Relaxed point defects in Mg2Cd3Se5 (I-4m2)

Each is one defect in a periodic cell, named by the atoms that it adds and removes. Nearby atoms may have rearranged, and its site needn't be the most stable one. Unless it was free, the lattice is the bulk crystal's, which may come from another functional.

One Mg vacancy (Cd27Mg17Se45), relaxed in r2SCAN+rVV10:
89
Lattice="12.8163 0 0 12.8163 12.8163 0 -6.4082 -6.4082 15.0171" pbc="T T T"
Cd 12.837 12.779 0.011
Cd 12.933 4.245 0.057
Cd 16.766 4.42 0.221
Se 4.32 2.184 1.507
Se 8.538 2.19 1.476
Se 8.542 6.424 1.505
Se 17.084 10.726 1.543
Se 12.861 2.096 1.582
Se 12.854 6.396 1.582
Se 17.112 6.559 1.583
Se 12.805 10.65 1.569
Se 21.347 10.696 1.562
Mg 10.67 2.138 2.934
Mg 10.668 6.421 2.945
Mg 2.182 2.121 2.989
Mg 6.45 2.164 2.965
Mg 6.454 6.43 2.99
Mg 14.97 6.452 3.035
Mg 14.953 10.675 2.965
Mg 19.212 10.704 2.977
Mg 23.479 10.679 2.982
Se 2.136 -0.01 4.405
Se 6.385 0.032 4.403
Se 10.658 0.013 4.392
Se 6.423 4.281 4.401
Se 10.648 4.271 4.362
Se 14.966 4.264 4.405
Se 10.689 8.54 4.408
Se 19.205 8.572 4.422
Se 14.954 8.578 4.452
Cd -0.011 -0.064 5.945
Cd 12.775 4.249 5.907
Cd 4.258 -0.059 5.966
Cd 8.528 0.014 5.968
Cd 4.297 4.22 5.952
Cd 8.553 4.27 5.981
Cd 12.805 8.564 6.005
Cd 17.085 8.562 6.016
Cd 21.362 8.564 5.956
Se 8.524 -2.123 7.505
Se 4.227 2.081 7.543
Se 8.498 2.141 7.526
Se 12.65 2.103 7.474
Se 8.583 6.422 7.496
Se 12.836 6.368 7.483
Se 17.137 6.362 7.484
Se -0.021 -2.133 7.57
Se 4.205 -2.127 7.596
Cd 14.803 2.475 8.799
Cd 14.986 6.29 8.998
Cd 6.452 6.39 9.044
Cd 6.406 -2.129 9.069
Cd 10.621 -1.964 9.127
Cd 6.388 2.104 9.102
Cd 10.713 6.442 9.064
Cd 2.079 -2.195 9.191
Cd 10.572 2.063 9.198
Se 2.29 -4.433 10.56
Se 6.499 -4.292 10.596
Se -2.047 -4.214 10.579
Se 6.406 4.263 10.612
Se 10.673 4.312 10.606
Se 6.255 -0.022 10.658
Se 10.718 0.028 10.748
Se 14.936 4.223 10.673
Se 1.691 -0.467 11.217
Mg 0.153 -4.166 11.905
Mg 4.383 -4.377 12.037
Mg -4.169 -4.3 12.004
Mg 8.515 0.061 11.952
Mg 8.549 4.269 12.036
Mg 4.3 4.173 12.064
Mg 12.761 4.287 12.118
Mg 4.15 -0.147 12.169
Se 0.462 -1.723 12.884
Se 12.788 2.089 13.33
Se 8.585 -2.118 13.39
Se 12.843 6.545 13.412
Se 4.433 -2.283 13.511
Se 4.213 2.054 13.492
Se 8.503 2.145 13.468
Se 17.111 6.32 13.474
Se 8.556 6.412 13.459
Cd 2.206 -2.089 14.903
Cd 10.753 2.244 14.88
Cd 6.373 2.112 15.008
Cd 14.782 2.186 14.951
Cd 10.717 6.419 14.968
Cd 14.949 6.402 15.003

One interstitial H atom (Cd15HMg10Se25, charge +1), loosely relaxed in r2SCAN+rVV10:
51
Lattice="8.5442 4.2721 0 4.2721 -8.5442 0 2.1361 2.1361 -15.0171" pbc="T T T"
Cd 6.409 2.127 -15.01
Se 6.414 -4.269 -13.477
Se 10.67 -4.276 -13.46
Se 10.714 -0.002 -13.483
Se 10.642 4.278 -13.482
Se 6.419 -0.008 -13.441
Mg 8.533 -4.295 -12.079
Mg 4.235 0.017 -12.124
Mg 8.592 0.012 -12.098
Mg 12.84 -0.019 -12.083
Mg 8.524 4.256 -12.06
Se 4.191 -2.128 -10.683
Se 8.601 -2.14 -10.661
Se 12.795 -2.14 -10.648
Se 4.305 2.12 -10.646
Se 8.531 2.12 -10.634
Cd 6.386 -1.554 -9.488
Cd 6.414 -6.561 -9.196
Cd 10.635 2.149 -9.057
Cd 6.418 2.167 -9.053
Cd 10.706 -2.128 -9.04
H 6.538 -3.373 -8.101
Se 10.691 -4.259 -7.504
Se 2.121 -0.014 -7.495
Se 6.41 0.032 -7.466
Se 10.686 0.012 -7.523
Se 6.432 -4.614 -7.289
Cd 4.238 -0.007 -5.941
Cd 8.585 -0.001 -5.937
Cd 8.537 4.26 -5.926
Cd 4.146 -4.261 -5.844
Cd 8.695 -4.296 -5.812
Se 4.277 -6.428 -4.371
Se 4.28 -2.118 -4.372
Se 8.552 -2.12 -4.377
Se 8.548 2.125 -4.387
Se 4.286 2.089 -4.348
Mg 2.134 -2.126 -2.96
Mg 6.418 -2.143 -2.955
Mg 6.41 -6.413 -2.943
Mg 10.687 -2.134 -2.948
Mg 6.431 2.108 -2.944
Se 6.411 -4.274 -1.559
Se 10.673 -4.282 -1.575
Se 10.69 0.009 -1.565
Se 2.138 -0.004 -1.548
Se 6.409 -0.02 -1.546
Cd 4.276 -4.26 -0.009
Cd 8.548 -4.285 -0.01
Cd 12.802 -4.267 -0.022
Cd 8.555 0.001 -0.015

One interstitial H atom (Cd15HMg10Se25, atomic moments summing to 0.6 μB), relaxed in r2SCAN+rVV10:
51
Lattice="8.5442 4.2721 0 4.2721 -8.5442 0 2.1361 2.1361 -15.0171" pbc="T T T"
Cd 6.534 2.134 -14.867
Se 10.659 0.02 -13.46
Se 10.647 4.266 -13.456
Se 6.373 -4.294 -13.446
Se 10.6 -4.163 -13.443
Se 6.328 -0.108 -13.435
H 8.026 2.136 -13.352
Mg 8.497 0.053 -12.074
Mg 8.491 4.219 -12.072
Mg 8.482 -4.244 -12.004
Mg 4.204 -0.015 -12.003
Mg 12.782 -0.017 -12.03
Se 4.248 -2.157 -10.599
Se 12.797 -2.169 -10.64
Se 8.521 -2.091 -10.622
Se 4.257 2.142 -10.618
Se 8.526 2.136 -10.569
Cd 6.373 -6.408 -9.072
Cd 6.399 -2.119 -9.053
Cd 10.665 -2.136 -9.081
Cd 6.372 2.14 -9.03
Cd 10.677 2.121 -9.017
Se 6.39 -4.271 -7.518
Se 10.667 -4.258 -7.501
Se 2.126 0.009 -7.505
Se 6.407 0.005 -7.483
Se 10.677 -0.025 -7.488
Cd 8.521 -4.273 -5.964
Cd 4.26 0.006 -5.951
Cd 8.534 4.274 -5.953
Cd 4.272 -4.289 -5.939
Cd 8.546 0.011 -5.928
Se 4.303 -6.422 -4.371
Se 4.264 -2.137 -4.403
Se 8.543 -2.144 -4.393
Se 4.278 2.143 -4.394
Se 8.569 2.153 -4.372
Mg 6.398 -2.138 -2.994
Mg 10.689 -2.143 -2.992
Mg 6.416 2.147 -2.984
Mg 6.44 -6.441 -2.942
Mg 2.161 -2.107 -2.941
Se 6.403 -4.271 -1.575
Se 10.717 -4.268 -1.558
Se 6.409 0.001 -1.588
Se 10.675 -0.007 -1.583
Se 2.243 -0.002 -1.475
Cd 4.262 -4.338 -0.034
Cd 8.556 -4.209 -0.049
Cd 0.052 -0.012 -0.002
Cd 8.542 0.009 -0.018

One interstitial H atom (Cd30HMg20Se50, charge -1), relaxed in r2SCAN+rVV10:
101
Lattice="12.8163 -4.2721 0 -4.2721 -12.8163 0 2.1361 2.1361 -15.0171" pbc="T T T"
Cd 2.12 -10.674 -15.002
Cd 6.413 -10.651 -15.001
Cd 2.119 -2.133 -15.007
Cd 6.4 -2.136 -15.013
Cd 2.137 2.136 -15.013
Cd 10.993 -6.411 -14.721
Se 2.177 -4.287 -13.475
Se 6.372 -4.27 -13.452
Se 2.193 0.014 -13.469
Se 6.402 -12.783 -13.445
Se 10.666 -12.84 -13.436
Se 10.53 -8.679 -13.428
Se 2.111 -8.539 -13.448
Se 6.361 -8.517 -13.449
Se 10.533 -4.135 -13.436
Se 6.409 0.001 -13.447
H 12.647 -6.412 -13.343
Mg 12.76 -4.706 -12.272
Mg -0.06 -3.84 -12.263
Mg 8.531 -12.91 -12.012
Mg 4.268 -12.81 -12.029
Mg 8.461 -8.596 -11.991
Mg 4.24 -8.521 -12.03
Mg -0.018 -8.44 -12.014
Mg 4.257 -4.258 -12.02
Mg 8.467 -4.254 -11.994
Mg 4.276 0.04 -12.017
Se -0.012 -6.205 -10.765
Se 12.807 -2.336 -10.774
Se 8.524 -10.752 -10.599
Se 4.26 -10.666 -10.616
Se -0.011 -10.616 -10.626
Se 4.249 -6.394 -10.6
Se 8.526 -6.423 -10.604
Se 4.256 -2.11 -10.599
Se 8.523 -2.113 -10.585
Se 12.811 -6.406 -10.349
Cd -2.225 -10.695 -9.152
Cd 2.114 -10.655 -9.062
Cd 10.746 -10.664 -9.142
Cd 2.033 -6.372 -9.129
Cd 10.757 -2.172 -9.143
Cd 6.395 -10.702 -9.045
Cd 6.383 -6.413 -9.044
Cd 10.604 -6.419 -8.956
Cd 6.39 -2.113 -9.034
Cd 2.188 -2.146 -8.937
Se 10.679 -12.819 -7.578
Se 6.415 -12.866 -7.535
Se 2.145 -12.783 -7.491
Se 6.394 -8.556 -7.498
Se 10.65 -8.599 -7.473
Se 2.126 -8.502 -7.532
Se 6.391 -4.268 -7.498
Se 10.652 -4.237 -7.475
Se 2.157 0.056 -7.485
Se 2.154 -4.318 -7.447
Cd 4.3 -12.803 -5.956
Cd 8.562 -12.807 -5.995
Cd -0.021 -8.548 -5.996
Cd 4.247 -8.538 -5.955
Cd 12.817 -4.266 -5.967
Cd 0.01 -12.786 -5.937
Cd 8.522 -8.564 -5.925
Cd -0.017 -4.279 -5.942
Cd 4.287 -4.31 -5.898
Cd 8.519 -4.258 -5.934
Se 8.555 -14.936 -4.406
Se 0.02 -10.65 -4.38
Se 4.303 -10.669 -4.381
Se 8.538 -10.708 -4.385
Se 0.008 -6.434 -4.397
Se 8.532 -6.406 -4.392
Se 0.001 -2.126 -4.403
Se 4.268 -2.124 -4.4
Se 8.528 -2.117 -4.384
Se 4.308 -6.444 -4.342
Mg 6.41 -14.947 -2.995
Mg -2.127 -10.665 -2.98
Mg 2.161 -10.668 -2.968
Mg 10.684 -10.69 -2.981
Mg 2.144 -6.414 -2.966
Mg 10.676 -6.397 -2.987
Mg 2.134 -2.135 -2.976
Mg 6.392 -2.115 -2.972
Mg 6.431 -10.623 -2.918
Mg 6.441 -6.467 -2.9
Se -2.137 -12.805 -1.573
Se 6.384 -12.818 -1.583
Se 10.705 -8.542 -1.621
Se 2.14 -4.269 -1.575
Se 6.383 -4.258 -1.585
Se 10.675 -4.259 -1.565
Se 2.128 -12.802 -1.546
Se -2.131 -8.544 -1.544
Se 2.187 -8.545 -1.545
Se 6.593 -8.55 -1.443
Cd 8.517 -12.876 -0.017
Cd 0.032 -8.546 -0.001
Cd 4.382 -8.531 -0.029
Cd 8.516 -4.209 -0.025
